Relaxed structures: amorphous SiO2/HfO2 with an oxide layer of 75% Yb and 25% Ca

Each slab has the added oxide between SiO2 below and HfO2 above. Learned potentials melted, quenched and relaxed it. DFT then relaxed only its middle, for up to 12 steps.

A slab (Ca2Hf24O107Si24Yb6), relaxed in r2SCAN:
163
Lattice="10.5 0 0 0 10.5 0 0 0 29" pbc="T T F"
O 4.016 4.548 5.286
O 1.372 5.433 5.405
O 9.2 5.596 5.358
O 5.059 8.904 5.366
O 6.581 5.103 5.492
O 3.246 7.139 5.465
O 7.426 7.683 5.531
O 5.934 2.507 5.649
O 7.062 10.428 5.604
O 2.529 9.743 5.744
O 8.515 2.015 5.753
O 0.161 3.307 5.926
Si 2.9 5.617 5.873
Si 7.759 6.128 5.94
Si 5.436 4.038 5.957
Si 3.629 8.592 6.037
Si 6.535 8.962 6.033
O 0.315 0.647 6.056
Si 0.003 4.905 6.079
Si 7.073 1.446 6.183
Si 9.963 1.967 6.455
Si 1.467 10.311 6.829
O 2.956 5.472 7.498
O 0.84 8.974 7.547
O 5.168 4.098 7.572
O 7.894 6.068 7.551
O 10.377 5.223 7.678
O 3.792 8.636 7.673
O 6.391 8.9 7.672
O 7.075 1.338 7.802
O 2.117 0.875 7.902
O 5.305 6.587 8.032
O 9.82 1.981 8.075
Si 4.356 5.309 8.297
O 4.625 1.343 8.381
Si 5.158 8.145 8.414
Si 9.157 5.873 8.531
O 9.567 7.407 8.887
Si 10.398 8.76 8.861
O 9.377 10.026 9.011
Si 3.168 1.191 9.068
Si 6.184 1.765 9.098
Si 9.174 1.098 9.316
O 2.678 2.553 9.778
O 8.867 4.941 9.784
O 4.221 5.047 9.873
O 7.671 1.403 9.979
O 4.928 8.466 9.984
O 5.735 2.928 10.121
O 0.893 8.699 10.119
O 3.262 0.033 10.188
O 10.23 1.542 10.527
Si 5.08 4.182 10.971
Si 4.011 9.359 11.004
Si 2.364 3.105 11.272
Yb 9.64 3.9 11.341
O 1.185 4.175 11.295
Si 1.196 8.668 11.685
O 6.134 4.981 11.822
O 2.823 8.572 11.803
O 3.853 3.496 11.919
Si 0.348 1.159 12.022
O 5.008 10.03 12.089
O 1.842 1.825 12.185
O 0.596 10.083 12.274
O 0.508 7.434 12.451
O 9.143 5.397 12.758
O 9.77 1.991 12.912
O 6.54 7.982 12.949
Si 5.864 9.366 13.344
Yb 7.06 6.008 13.482
Si 10.211 6.429 13.467
O 6.74 0.167 13.977
Ca 4.62 2.421 14.151
O 9.068 7.355 14.225
O 6.004 4.105 14.442
O 0.72 5.656 14.422
O 4.876 9.208 14.647
O 9.687 9.997 14.638
Yb 8.687 1.275 14.662
Si 9.159 8.609 15.276
O 6.777 6.237 15.662
O 3.591 3.678 15.761
Yb 2.011 5.112 15.911
O 7.683 8.85 15.928
O 10.344 1.796 16.008
O 3.71 6.372 16.034
Hf 5.91 10.208 15.988
Ca 1.11 10.266 16.011
Hf 5.28 4.975 16.054
O 4.452 1.034 16.226
O 10.47 8.25 16.214
O 7.252 1.372 16.311
Yb 7.277 7.247 17.515
O 5.302 8.875 17.583
Yb 3.551 2.341 17.719
O 5.626 3.554 17.689
O 1.71 3.726 17.672
O 9.199 6.223 17.727
O 1.758 6.301 17.738
Hf 0.089 2.434 17.847
O 8.872 3.633 17.781
O 2.099 8.839 17.772
O 5.385 6.171 17.861
Hf 3.625 7.293 17.872
O 1.548 1.011 18.082
Hf 7.373 2.325 18.085
O 8.876 8.697 18.135
Hf 0.112 7.594 18.177
O 9.2 1.238 18.687
O 6.815 0.575 18.94
O 3.883 0.65 19.146
Hf 5.458 4.837 19.411
Hf 1.868 4.903 19.408
Hf 8.99 4.993 19.355
Hf 5.355 9.807 19.423
Hf 2.144 10.053 19.357
O 7.225 5.9 19.47
O 3.598 6.014 19.468
Hf 8.647 10.004 19.471
O 3.637 3.507 19.743
O 0.208 6.142 19.742
O 0.187 3.509 19.811
O 3.659 8.651 19.843
O 0.238 9.08 19.782
O 7.097 3.374 19.866
O 7.058 8.745 19.95
O 1.905 4.659 21.502
O 5.407 4.66 21.501
O 8.905 4.659 21.5
O 1.903 9.911 21.513
O 5.406 9.91 21.511
O 8.903 9.911 21.516
O 1.905 2.13 21.7
O 5.402 2.131 21.701
O 8.903 2.132 21.702
O 1.905 7.385 21.705
O 5.403 7.384 21.704
O 8.905 7.384 21.706
Hf 0.154 3.245 21.982
Hf 3.654 3.244 21.985
Hf 7.153 3.246 21.983
Hf 0.154 8.498 21.998
Hf 3.655 8.497 21.995
Hf 7.154 8.498 21.996
Hf 1.904 0.661 23.095
Hf 5.404 0.659 23.094
Hf 8.902 0.663 23.096
Hf 1.904 5.906 23.087
Hf 5.403 5.907 23.087
Hf 8.903 5.905 23.087
O 0.154 1.807 23.512
O 3.652 1.805 23.515
O 7.152 1.807 23.513
O 0.154 4.611 23.457
O 3.655 4.61 23.458
O 7.157 4.612 23.457
O 0.154 7.051 23.516
O 3.652 7.051 23.517
O 7.152 7.051 23.516
O 0.155 9.865 23.472
O 3.658 9.863 23.469
O 7.152 9.864 23.472

A slab (Ca2Hf24O107Si24Yb6), relaxed in r2SCAN:
163
Lattice="10.5 0 0 0 10.5 0 0 0 29" pbc="T T F"
O 6.726 3.791 5.195
O 4.233 2.712 5.265
O 1.91 1.123 5.654
O 9.252 4.657 5.691
Si 5.255 3.833 5.88
O 4.84 5.424 5.859
O 0.233 6.815 6.008
O 0.331 9.541 6.03
Si 3.357 1.663 6.181
Si 7.985 3.82 6.223
O 4.16 0.255 6.409
O 8.288 2.269 6.541
O 8.543 8.26 6.483
Si 10.364 5.351 6.646
Si 10.164 8.204 6.643
Si 1.011 0.326 6.756
O 1.026 4.237 6.789
O 6.202 9.382 6.883
O 4.175 7.852 7.015
Si 4.406 6.244 7.224
Si 4.647 9.438 7.262
O 10.489 1.35 7.461
O 2.946 2.609 7.462
O 5.408 3.419 7.477
Si 7.622 9.087 7.536
O 7.623 4.59 7.613
O 3.037 5.492 7.615
Si 8.918 1.454 7.779
Si 2.288 4.052 7.79
O 8.337 10.475 7.873
O 1.908 10.267 7.98
O 9.9 5.67 8.178
O 10.433 8.205 8.257
O 5.475 5.844 8.433
Si 6.268 4.406 8.466
O 4.267 9.809 8.803
O 7.386 8.302 8.922
O 8.599 2.178 9.177
Si 10.288 6.881 9.184
O 1.833 4.005 9.352
Si 2.774 10.058 9.353
O 1.291 6.548 9.768
O 6.459 3.832 9.938
O 2.599 0.91 10.196
Si 7.911 3.004 10.403
Si 1.803 5.18 10.473
O 2.735 8.833 10.494
O 9.351 6.799 10.561
O 8.823 4.265 10.79
Yb 7.296 8.286 10.975
O 5.307 9.31 11.327
O 3.12 5.045 11.379
O 7.299 2.271 11.633
O 0.593 4.955 11.619
Si 9.509 5.469 11.601
Si 2.946 1.231 11.762
O 4.474 1.862 11.767
Si 3.768 9.03 11.774
O 7.955 9.929 11.798
Yb 4.922 3.909 11.857
Yb 6.398 0.541 12.402
O 1.762 2.096 12.361
O 3.149 10.314 12.563
O 6.587 7.223 12.809
O 3.961 7.87 12.961
O 8.986 5.798 13.056
Yb 1.694 3.879 13.323
O 6.068 4.375 13.527
O 3.698 3.616 13.666
Si 5.481 8.038 13.692
O 5.872 9.566 14.012
O 6.916 1.907 14.38
O 1.158 5.799 14.406
Yb 7.257 5.83 14.377
Hf 5.112 3.162 15.009
O 9.072 3.908 15.018
Ca 3.21 6.482 15.008
O 5.435 7.156 15.07
Si 7.904 2.808 15.371
O 1.182 3.399 15.438
Hf 10.294 5.427 15.635
O 1.58 0.704 15.79
O 2.296 8.43 15.77
Ca 6.67 10.477 15.805
O 8.934 6.92 15.909
O 4.752 1.35 16.035
O 6.815 3.856 16.007
O 4.132 4.484 16.097
O 8.472 1.537 16.268
Si 1.491 2.209 16.427
Si 1.751 9.718 16.469
O 2.726 2.495 17.509
O 0.329 6.21 17.516
O 0.4 9.554 17.5
O 0.364 2.171 17.637
O 8.287 9.606 17.643
O 2.899 6.222 17.741
O 2.843 9.942 17.716
Hf 9.266 7.701 17.818
O 5.486 9.781 17.756
Hf 4.251 1.028 17.942
O 5.453 6.167 17.884
Hf 9.211 0.917 18.014
Hf 4.11 4.59 18.039
Yb 4.122 7.965 17.961
O 5.291 2.797 18.08
O 8.435 5.739 18.247
O 8.498 2.975 18.377
Si 8.895 4.397 19.03
Hf 1.48 6.249 19.181
O 7.796 7.865 19.288
Hf 6.721 9.605 19.322
O 7.743 0.885 19.404
Hf 1.469 2.56 19.375
O 2.428 4.351 19.37
Hf 6.637 6.186 19.434
Hf 1.459 9.689 19.399
Hf 6.65 2.662 19.474
O 2.536 8.011 19.484
O 2.579 0.961 19.616
O 10.495 7.898 19.622
O 10.378 4.402 19.704
O 10.479 0.848 19.765
O 5.3 0.916 19.804
O 5.325 7.964 19.816
O 5.239 4.505 19.864
O 7.706 4.429 20.136
O 1.127 2.679 21.458
O 6.377 2.682 21.457
O 1.125 6.17 21.459
O 6.376 6.172 21.459
O 1.123 9.671 21.455
O 6.373 9.675 21.454
O 9.097 9.674 21.646
O 3.85 2.672 21.658
O 9.098 2.674 21.652
O 3.848 6.17 21.658
O 9.098 6.173 21.655
O 3.845 9.668 21.652
Hf 4.959 0.92 21.939
Hf 10.211 0.923 21.938
Hf 4.964 4.422 21.945
Hf 10.214 4.423 21.942
Hf 4.959 7.92 21.941
Hf 10.21 7.922 21.938
Hf 2.375 2.669 23.045
Hf 7.625 2.671 23.041
Hf 2.374 6.167 23.047
Hf 7.625 6.172 23.044
Hf 2.373 9.666 23.042
Hf 7.624 9.672 23.038
O 1.077 0.924 23.411
O 6.328 0.926 23.411
O 1.081 4.422 23.42
O 6.331 4.425 23.421
O 1.077 7.919 23.414
O 6.329 7.927 23.412
O 3.518 0.914 23.465
O 8.77 0.92 23.462
O 3.523 4.418 23.471
O 8.773 4.421 23.465
O 3.518 7.92 23.469
O 8.77 7.926 23.463

A slab (Ca2Hf24O107Si24Yb6), relaxed in r2SCAN:
163
Lattice="10.5 0 0 0 10.5 0 0 0 30" pbc="T T F"
O 2.177 1.953 5.493
O 4.917 3.121 5.755
O 10.025 1.533 5.911
O 7.594 2.522 6.007
O 1.139 9.95 6.013
O 7.888 10.375 6.14
Si 1.027 1.058 6.271
Si 3.613 2.255 6.266
O 4.228 0.771 6.44
O 7.317 7.693 6.537
Si 8.544 1.323 6.555
Si 6.32 3.353 6.592
O 6.665 4.953 6.599
O 0.892 7.412 6.751
O 9.104 5.886 6.872
O 3.289 8.769 6.891
O 0.946 4.78 7.094
Si 1.653 8.799 7.06
Si 7.343 9.203 7.14
Si 7.544 6.204 7.179
Si 0.102 6.146 7.401
Si 4.272 9.977 7.409
O 5.803 9.532 7.532
O 3.107 3.1 7.566
O 1.308 1.248 7.876
O 6.145 2.661 8.07
Si 2.081 4.221 8.101
O 8.712 1.345 8.2
O 8.376 9.32 8.42
O 3.034 5.487 8.457
O 1.35 9.315 8.601
O 3.615 0.023 8.794
O 7.179 6.339 8.758
Si 2.012 0.276 8.988
O 10.498 6.438 8.981
O 1.063 3.44 9.203
Si 8.544 0.18 9.324
Si 5.727 2.93 9.712
O 10 0.647 9.935
Si 0.451 2.045 9.878
O 4.777 4.256 9.925
Si 3.789 5.567 9.893
O 4.778 6.834 9.857
Si 6.387 6.902 10.121
O 1.805 1.206 10.281
O 4.841 1.737 10.343
O 7.37 0.31 10.364
Si 0.837 6.467 10.444
O 7.099 3.069 10.673
O 6.561 8.426 10.682
O 2.379 5.712 10.757
O 0.818 7.871 11.121
O 10.412 2.635 11.278
O 10.417 5.397 11.271
O 6.783 5.926 11.359
Si 6.759 9.821 11.512
Si 4.255 1.133 11.776
O 3.096 0.045 12.031
Si 10.341 4.036 12.039
O 5.578 0.19 12.201
Si 7.556 3.08 12.26
O 3.551 2.479 12.52
O 4.451 5.52 12.588
O 8.863 4.032 12.721
Si 6.034 5.474 12.742
O 7.894 9.571 12.651
O 10.305 0.071 12.898
Yb 1.626 1.197 12.889
O 8.008 1.661 12.87
O 6.419 3.905 13.064
O 0.911 3.819 13.248
Ca 0.336 8.165 13.185
Si 8.774 0.279 13.377
Hf 2.946 4.499 13.406
O 6.511 6.473 13.938
O 2.015 6.273 13.991
O 9.24 6.823 14.21
O 1.999 0.76 14.905
Yb 9.817 4.611 14.914
Si 7.803 6.685 14.923
O 8.732 0.124 14.966
O 3.273 3.817 15.095
O 7.955 5.327 15.825
O 0.758 8.514 15.78
O 10.255 2.827 15.887
Hf 2.124 6.871 15.855
O 7.4 7.956 15.879
O 3.41 8.591 15.884
O 0.643 5.489 16.241
Ca 2.014 2.558 16.351
O 3.967 6.144 16.351
Yb 9.179 9.214 16.428
Hf 2.109 10 16.377
Yb 5.314 7.87 16.583
O 7.472 2.909 16.875
O 0.259 0.375 17.268
O 7.61 0.374 17.347
O 3.72 0.692 17.26
Yb 5.729 1.81 17.28
Hf 9.137 1.977 17.296
Yb 7.483 4.827 17.938
O 5.297 3.735 17.997
O 2.194 3.968 18.126
Hf 3.877 5.056 18.054
O 5.774 6.434 18.104
O 9.265 6.386 18.13
O 2.076 6.605 18.082
Hf 0.437 5.032 18.2
O 9.462 3.703 18.348
O 5.605 9.125 18.418
O 2.141 9.302 18.482
O 9.153 9.136 18.637
Hf 7.408 10.22 19.239
Hf 3.837 10.37 19.202
O 5.694 1.125 19.308
O 9.178 1.177 19.349
Hf 0.424 10.319 19.283
O 2.132 1.085 19.542
Hf 9.143 7.327 19.837
Hf 5.668 7.338 19.877
Hf 2.15 7.442 19.879
O 7.439 5.745 20.039
O 3.928 5.791 19.977
O 0.483 5.813 20.07
O 3.903 8.441 20.147
O 0.431 8.437 20.216
O 7.377 8.379 20.201
O 0.442 3.086 20.932
O 3.943 3.078 20.927
O 7.428 3.061 20.899
O 4.01 0.543 21.163
O 7.427 0.529 21.158
O 0.325 0.56 21.204
Hf 2.186 2.098 21.349
Hf 9.19 2.095 21.348
Hf 5.685 2.088 21.351
O 2.172 6.52 21.761
O 5.674 6.519 21.756
O 9.186 6.516 21.76
Hf 0.443 4.983 21.96
Hf 3.943 4.986 21.958
Hf 7.448 4.984 21.958
O 2.177 9.091 22.438
O 5.682 9.092 22.426
O 9.177 9.087 22.441
O 2.192 3.997 22.457
O 5.693 4 22.455
O 9.192 3.993 22.465
Hf 0.422 10.189 22.985
Hf 3.924 10.192 22.975
Hf 7.425 10.191 22.987
O 2.182 1.027 23.14
O 5.681 1.027 23.142
O 9.183 1.023 23.158
Hf 2.179 7.423 23.567
Hf 5.68 7.428 23.561
Hf 9.183 7.419 23.568
O 0.433 6.168 23.705
O 3.933 6.172 23.699
O 7.433 6.174 23.696
O 0.429 8.609 24.287
O 3.935 8.614 24.278
O 7.423 8.612 24.287

A slab (Ca2Hf24O107Si24Yb6), relaxed in r2SCAN:
163
Lattice="10.5 0 0 0 10.5 0 0 0 29" pbc="T T F"
O 7.251 0.693 5.44
O 4.544 0.043 5.524
O 0.292 7.362 5.471
O 1.915 9.595 5.596
O 9.718 9.804 5.556
O 3.735 7.748 5.665
O 5.562 2.706 5.914
O 0.119 4.393 5.889
Si 0.486 8.895 6.041
Si 3.477 9.357 6.046
Si 5.759 1.071 6.077
Si 8.717 0.44 6.172
O 9.642 1.796 6.171
O 4.323 5.068 6.171
Si 0.344 5.976 6.368
Si 3.5 6.407 6.628
Si 5.507 4.121 6.786
O 1.92 6.02 6.845
Si 10.071 3.192 6.883
O 6.832 5.11 6.918
O 9.479 6.137 7.297
O 8.721 3.647 7.648
O 8.28 10.356 7.644
O 5.866 0.78 7.674
O 0.529 8.757 7.675
O 3.595 9.379 7.675
Si 8.234 5.179 7.785
O 0.654 3.058 8.099
O 4.152 6.838 8.055
O 6.113 8.684 8.06
O 5.189 3.599 8.294
Si 6.819 10.139 8.327
Si 4.563 8.34 8.479
O 0.574 0.648 8.671
Si 0.458 9.596 9.047
O 7.621 5.671 9.186
Si 0.517 2.081 9.379
Si 5.123 3.685 9.882
O 9.677 9.323 9.932
O 1.714 9.147 10.014
O 6.871 10.312 9.952
O 4.251 8.391 10.06
O 9.667 2.523 10.172
O 4.056 2.599 10.262
O 6.598 3.214 10.435
O 1.626 2.039 10.517
Si 7.899 6.027 10.717
O 3.663 0.241 10.782
O 4.64 4.982 10.784
O 8.164 7.583 10.875
Si 3.097 9.22 10.861
Si 3.075 1.71 11.114
O 9.176 5.08 11.098
Si 9.303 8.65 11.354
Si 9.548 3.488 11.468
Si 6.904 10.192 11.577
O 6.74 5.831 11.806
Si 6.772 2.732 11.983
O 8.417 9.831 12.088
O 6.37 1.17 12.174
O 10.382 7.881 12.206
O 0.367 3.747 12.296
Si 5.337 5.146 12.267
O 8.318 2.924 12.374
O 5.895 9.281 12.425
O 3.07 8.969 12.454
O 3.124 1.805 12.708
O 5.702 3.626 12.816
Yb 10.356 5.86 13.007
Yb 4.512 0.22 13.405
O 4.83 6.004 13.522
Ca 6.794 7.495 13.781
O 8.495 6.037 13.905
O 1.681 6.13 13.924
Ca 1.297 2.549 14.03
Yb 2.734 7.913 14.32
O 10.383 4.27 14.889
O 4.356 9.276 15.029
O 5.957 0.723 15.251
O 2.697 1.078 15.329
O 1.421 9.197 15.314
O 2.924 3.798 15.496
O 6.934 3.945 15.466
Hf 8.568 5.086 15.64
O 0.098 1.139 15.658
Yb 5.047 5.138 15.699
Hf 1.484 5.234 15.709
Si 1.408 0.182 15.857
O 6.741 6.639 15.916
O 3.187 6.556 15.966
O 10.266 6.497 16.059
Si 5.179 10.121 16.168
Yb 6.879 2.309 16.846
Hf 3.2 2.362 16.995
O 4.941 3.386 17.098
O 8.866 3.282 17.181
O 5.843 9.052 17.198
O 4.507 0.6 17.352
O 1.304 3.015 17.414
O 1.569 0.402 17.507
O 8.363 0.727 17.613
Hf 10.135 1.763 17.689
O 8.377 5.718 17.69
O 1.419 5.565 17.762
O 5.047 5.952 17.808
Hf 10.173 6.912 17.96
Hf 6.817 7.141 17.962
Yb 3.068 6.957 18.064
O 8.687 8.264 18.071
O 1.114 8.166 18.395
O 6.757 3.28 18.905
O 3.282 3.211 18.962
O 3.487 8.707 19.044
Hf 5.027 4.374 19.114
Hf 5.039 9.948 19.15
Hf 8.248 9.92 19.146
Hf 1.485 4.162 19.21
Hf 8.476 4.283 19.163
Hf 1.739 9.851 19.228
O 10.184 3.081 19.377
O 6.585 8.559 19.435
O 10.237 0.272 19.472
O 6.78 5.747 19.646
O 10.171 5.708 19.636
O 3.277 0.57 19.724
O 6.667 0.599 19.664
O 3.2 5.614 19.697
O 1.478 4.562 21.281
O 4.977 4.56 21.279
O 8.474 4.562 21.282
O 1.479 9.813 21.279
O 4.976 9.809 21.28
O 8.474 9.812 21.277
O 1.478 1.839 21.474
O 4.976 1.836 21.475
O 8.476 1.838 21.474
O 1.476 7.087 21.473
O 4.976 7.084 21.474
O 8.475 7.087 21.474
Hf 3.226 0.722 21.765
Hf 6.726 0.722 21.765
Hf 10.226 0.724 21.761
Hf 3.225 5.971 21.763
Hf 6.725 5.971 21.765
Hf 10.225 5.973 21.765
Hf 1.478 3.307 22.865
Hf 4.977 3.306 22.863
Hf 8.476 3.307 22.865
Hf 1.477 8.557 22.861
Hf 4.976 8.555 22.863
Hf 8.476 8.557 22.861
O 3.227 4.598 23.236
O 6.724 4.598 23.237
O 10.226 4.601 23.238
O 3.225 9.848 23.237
O 6.727 9.848 23.236
O 10.225 9.85 23.231
O 3.226 2.157 23.292
O 6.727 2.157 23.291
O 10.226 2.159 23.289
O 3.225 7.407 23.288
O 6.726 7.407 23.29
O 10.226 7.41 23.289

A slab (Ca2Hf24O107Si24Yb6), relaxed in r2SCAN:
163
Lattice="10.5 0 0 0 10.5 0 0 0 29" pbc="T T F"
O 6.674 5.241 5.24
O 9.338 4.465 5.381
O 5.724 2.921 5.484
O 8.583 6.984 5.47
O 5.652 0.36 5.614
O 3.814 4.537 5.695
O 0.122 8.522 5.712
O 7.84 9.416 5.708
O 0.932 2.723 5.757
Si 5.435 4.437 5.939
Si 8.158 5.497 5.87
O 5.369 8.294 5.86
O 1.144 0.239 5.955
O 3.397 1.702 6.047
O 3.029 6.829 6.076
Si 9.041 8.372 6.126
Si 5.002 1.686 6.23
Si 0.051 3.935 6.335
Si 6.322 9.556 6.274
Si 1.845 1.586 6.457
O 1.177 5.092 6.557
O 2.973 9.179 6.601
Si 1.333 9.261 6.558
Si 2.759 5.348 6.658
Si 4.019 7.942 6.692
O 5.596 4.886 7.501
O 8.157 5.403 7.497
O 9.838 3.473 7.729
O 8.956 8.503 7.748
O 5.412 1.902 7.775
O 6.14 9.698 7.892
O 1.737 1.59 8.077
O 4.577 7.365 8.129
O 0.969 8.95 8.115
O 3.217 5.222 8.241
Si 8.679 4.283 8.548
Si 4.744 5.787 8.554
O 9.903 0.354 8.81
Si 9.995 9.21 8.76
O 7.448 3.324 9.006
Si 6.203 2.29 9.113
Si 0.789 1.101 9.307
Si 5.904 9.953 9.474
O 9.509 5.025 9.696
O 6.683 0.905 9.857
O 4.347 10.292 9.928
O 5.093 2.958 10.071
O 5.25 5.775 10.067
O 1.687 0.067 10.244
O 0.323 2.355 10.227
O 9.661 8.7 10.239
O 6.553 8.801 10.334
Si 3.092 10.149 10.98
O 7.648 5.851 11.129
Si 9.17 5.223 11.251
Si 6.05 5.79 11.478
Yb 8.126 8.108 11.486
Si 4.773 3.244 11.606
Si 10.183 2.425 11.718
O 3.219 3.588 11.753
O 9.21 3.731 11.892
O 3.238 8.829 11.868
O 9.943 6.42 11.96
O 9.404 1.068 12.083
O 3.004 0.782 12.223
O 5.742 4.383 12.196
O 5.217 1.943 12.549
O 5.911 7.001 12.472
Yb 7.358 0.927 12.637
O 0.926 2.538 12.757
Si 2.193 3.539 13.04
O 7.177 9.394 12.962
Yb 5.03 8.755 13.208
Ca 0.765 10.367 13.289
O 1.715 5.006 13.356
Si 3.929 1.334 13.459
Hf 0.335 6.491 13.883
O 3.089 2.589 14.103
O 0.017 8.416 14.234
O 4.466 0.165 14.371
O 7.629 1.557 14.479
O 9.136 5.821 14.465
O 10.038 0.51 15.059
Ca 7.552 7.578 15.237
O 5.166 8.242 15.187
O 9.542 3.106 15.387
Si 8.906 1.616 15.457
O 2.116 9.477 15.603
O 0.905 5.941 15.732
Hf 9.731 4.842 16.236
Hf 0.218 9.412 16.288
Hf 3.954 9.319 16.408
O 8.561 9.056 16.658
O 8.187 6.111 16.811
O 8.351 1.355 16.983
O 3.693 0.651 17.509
O 0.79 4.081 17.502
Yb 2.191 5.924 17.483
O 0.594 0.427 17.613
O 3.364 4.137 17.605
O 3.469 7.761 17.602
O 0.383 7.876 17.599
Yb 2.297 2.348 17.741
O 5.552 9.378 17.857
O 8.928 4.095 18.081
O 5.56 5.974 18.208
Hf 7.577 9.456 18.285
Hf 7.818 2.379 18.575
Hf 7.504 5.729 18.573
O 6.615 3.833 18.992
O 6.746 0.757 19.099
O 7.05 7.739 19.121
Hf 4.85 7.612 19.174
Hf 4.737 0.501 19.26
Yb 4.592 4.289 19.294
Hf 0.026 4.132 19.418
O 1.103 5.89 19.378
O 1.149 2.384 19.519
Hf 0.193 7.697 19.546
Hf 0.296 0.469 19.582
O 9.154 9.524 19.668
O 3.865 2.247 19.751
O 9.079 5.96 19.921
O 1.256 9.318 19.884
O 9.172 2.272 19.951
O 3.736 6.106 19.968
O 3.998 9.353 19.986
O 5.048 0.641 21.581
O 10.299 0.65 21.586
O 5.042 4.144 21.576
O 10.293 4.158 21.583
O 5.049 7.64 21.584
O 10.301 7.664 21.593
O 2.518 0.648 21.778
O 7.768 0.648 21.782
O 2.513 4.147 21.769
O 7.765 4.154 21.776
O 2.519 7.65 21.781
O 7.771 7.652 21.788
Hf 3.629 2.398 22.058
Hf 8.878 2.403 22.063
Hf 3.633 5.897 22.06
Hf 8.883 5.902 22.072
Hf 3.634 9.398 22.065
Hf 8.887 9.403 22.077
Hf 6.294 0.646 23.169
Hf 1.045 0.651 23.171
Hf 6.291 4.147 23.165
Hf 1.045 4.151 23.166
Hf 6.296 7.645 23.173
Hf 1.051 7.652 23.176
O 4.993 2.398 23.535
O 10.245 2.41 23.537
O 4.998 5.89 23.538
O 10.252 5.907 23.546
O 4.999 9.394 23.542
O 2.188 2.402 23.588
O 7.436 2.399 23.588
O 2.195 5.897 23.587
O 7.441 5.896 23.597
O 2.194 9.403 23.593
O 7.44 9.399 23.599
O 10.25 9.411 23.557

A slab (Ca2Hf24O107Si24Yb6), relaxed in r2SCAN:
163
Lattice="10.5 0 0 0 10.5 0 0 0 29" pbc="T T F"
O 9.456 5.36 5.401
O 6.75 5.894 5.423
O 4.896 7.964 5.397
O 4.37 0.25 5.698
O 0.571 7.324 5.697
O 1.628 4.806 5.783
O 2.514 9.02 5.799
O 4.18 5.397 5.855
Si 5.356 6.507 6.016
O 3.513 2.834 6.142
Si 0.357 5.767 6.136
Si 4.083 9.208 6.121
O 6.089 2.103 6.164
Si 8.049 5.33 6.228
O 0.042 10.028 6.151
Si 1.043 8.726 6.358
Si 4.574 1.642 6.515
Si 3.06 4.377 6.456
O 7.927 3.803 6.736
O 8.487 1.21 6.933
Si 7.349 2.369 7.145
Si 9.803 0.37 7.355
O 8.207 6.273 7.548
O 5.62 6.753 7.599
O 4.476 9.098 7.702
O 0.142 5.611 7.757
O 1.114 8.47 7.95
O 4.504 1.344 8.12
O 0.369 1.413 8.06
O 2.906 4.525 8.079
Si 4.758 7.742 8.536
O 9.441 9.755 8.484
O 6.78 2.412 8.681
Si 9.351 6.058 8.662
O 3.315 7.041 8.702
Si 0.017 8.71 9.108
Si 5.442 1.776 9.358
Si 2.941 5.593 9.353
O 9.676 7.359 9.548
Si 0.795 1.687 9.596
O 8.914 4.863 9.655
O 0.528 3.252 9.913
O 5.439 7.981 9.979
O 5.842 0.459 10.22
O 1.625 5.864 10.216
O 2.108 1.108 10.288
O 4.205 5.245 10.33
O 4.805 2.797 10.387
O 10.133 0.881 10.484
O 0.632 9.005 10.563
Si 9.804 3.965 10.66
Si 4.875 4.13 11.315
O 8.833 2.871 11.408
Si 5.725 7.815 11.546
Yb 0.693 7.057 11.636
Si 6.291 0.278 11.746
Si 9.2 1.318 11.732
Yb 1.372 0.01 11.906
O 7.901 0.39 11.86
O 6.324 4.484 11.868
O 10.186 4.977 11.855
O 7.113 7.207 11.995
O 5.806 9.315 12.253
O 4.537 7.208 12.541
O 2.218 8.649 12.488
O 3.887 3.889 12.576
O 5.669 1.323 12.78
Yb 7.919 5.429 12.793
O 10.165 1.015 12.996
O 2.052 6.271 13.256
Si 3.077 7.533 13.298
O 9.817 6.768 13.468
Hf 0.401 4.88 13.869
O 1.792 3.459 14.016
Si 3.42 3.561 14.068
O 9.093 4.009 14.245
Si 5.456 1.336 14.405
Yb 5.988 8.063 14.507
O 4.048 2.124 14.578
O 7.18 6.267 14.695
O 3.62 8.146 14.702
O 5.265 10.256 14.877
Ca 8.93 1.722 14.967
O 2.14 0.335 15.112
O 6.691 2.078 15.118
O 3.919 4.564 15.251
Yb 9.137 7.136 15.466
O 7.781 9.013 15.558
O 0.335 5.546 15.683
Ca 7.07 4.287 15.931
Hf 3.549 9.705 16.122
Si 1.373 1.117 16.323
O 10.359 0.529 16.478
O 1.309 2.746 16.719
O 5.348 8.188 16.67
O 0.069 8.022 16.917
O 8.836 2.953 16.951
Yb 3.121 4.241 17.137
O 8.685 5.738 17.106
O 4.903 0.458 17.195
Hf 10.298 4.38 17.227
Hf 6.659 9.68 17.186
O 2.923 8.361 17.524
O 2.26 0.466 17.55
Hf 9.557 9.519 17.717
O 8.025 0.531 17.868
O 1.487 5.416 17.987
O 4.489 5.669 18.069
O 8.003 8.326 18.121
O 4.408 3.112 18.474
Hf 1.296 7.341 18.544
Hf 4.621 7.695 18.598
O 7.065 4.263 18.718
Hf 8.328 2.505 18.826
O 5.496 9.469 19.028
Hf 4.84 0.989 19.116
O 9.512 4.282 19.078
Hf 8.318 6.093 19.061
O 0.51 9.413 19.066
Hf 1.248 0.703 19.331
Hf 5.306 4.585 19.475
O 10.075 1.693 19.587
O 6.351 6.645 19.634
O 10.053 6.966 19.615
O 6.511 1.894 19.709
O 2.993 7.272 19.73
O 3.021 1.453 19.803
O 1.281 0.388 21.34
O 4.791 0.388 21.342
O 8.282 0.387 21.345
O 1.281 5.639 21.341
O 4.788 5.639 21.343
O 8.282 5.636 21.344
O 1.28 2.912 21.533
O 4.783 2.913 21.535
O 8.28 2.912 21.541
O 1.283 8.163 21.532
O 4.785 8.163 21.536
O 8.283 8.162 21.538
Hf 3.033 1.799 21.824
Hf 6.532 1.796 21.829
Hf 10.03 1.797 21.827
Hf 3.033 7.049 21.824
Hf 6.534 7.046 21.828
Hf 10.032 7.048 21.826
Hf 1.282 4.383 22.922
Hf 4.783 4.383 22.925
Hf 8.281 4.382 22.928
Hf 1.284 9.633 22.923
Hf 4.786 9.633 22.925
Hf 8.285 9.632 22.927
O 3.034 0.425 23.293
O 6.533 0.423 23.303
O 10.033 0.425 23.3
O 3.031 3.235 23.348
O 3.031 5.675 23.294
O 6.532 5.673 23.301
O 10.031 5.675 23.299
O 3.033 8.485 23.35
O 6.529 3.232 23.355
O 10.033 3.235 23.352
O 6.534 8.482 23.354
O 10.036 8.484 23.35
